Relaxed crystal structures

Sc4GeN3 (P63/mmc), relaxed in r2SCAN+rVV10:
{"group": "P6_3/mmc", "cell": {"a": 3.204, "c": 23.799}, "sites": [["Sc", "4e", 0, 0, 0.1586], ["Sc", "4f", "1/3", "2/3", 0.0528], ["Ge", "2c", "1/3", "2/3", 0.25], ["N", "2a", 0, 0, 0], ["N", "4f", "1/3", "2/3", 0.6106]]}

ScCd3 (P63/mmc), relaxed in r2SCAN+rVV10:
{"group": "P6_3/mmc", "cell": {"a": 6.301, "c": 4.825}, "sites": [["Sc", "2c", "1/3", "2/3", 0.25], ["Cd", "6h", 0.8341, 0.6682, 0.25]]}

ScTe (P63/mmc), relaxed in r2SCAN:
{"group": "P6_3/mmc", "cell": {"a": 4.128, "c": 13.778}, "sites": [["Sc", "4f", "1/3", "2/3", 0.6199], ["Te", "2a", 0, 0, 0], ["Te", "2c", "1/3", "2/3", 0.25]]}

Sc2Al (P63/mmc), relaxed in r2SCAN+rVV10:
{"group": "P6_3/mmc", "cell": {"a": 4.88, "c": 6.146}, "sites": [["Sc", "2a", 0, 0, 0], ["Sc", "2c", "1/3", "2/3", 0.25], ["Al", "2d", "1/3", "2/3", 0.75]]}

Sc3Tc (P63/mmc), relaxed in r2SCAN+rVV10:
{"group": "P6_3/mmc", "cell": {"a": 6.214, "c": 4.729}, "sites": [["Sc", "6h", 0.8279, 0.6558, 0.25], ["Tc", "2c", "1/3", "2/3", 0.25]]}

Sc3Rh (P63/mmc), no spin, relaxed in r2SCAN+rVV10:
{"group": "P6_3/mmc", "cell": {"a": 6.317, "c": 4.56}, "sites": [["Sc", "6h", 0.8227, 0.6454, 0.25], ["Rh", "2c", "1/3", "2/3", 0.25]]}

ScHfN2 (P63/mmc), relaxed in r2SCAN+rVV10:
{"group": "P6_3/mmc", "cell": {"a": 3.144, "c": 10.618}, "sites": [["Sc", "2a", 0, 0, 0], ["Hf", "2c", "1/3", "2/3", 0.25], ["N", "4f", "1/3", "2/3", 0.6223]]}
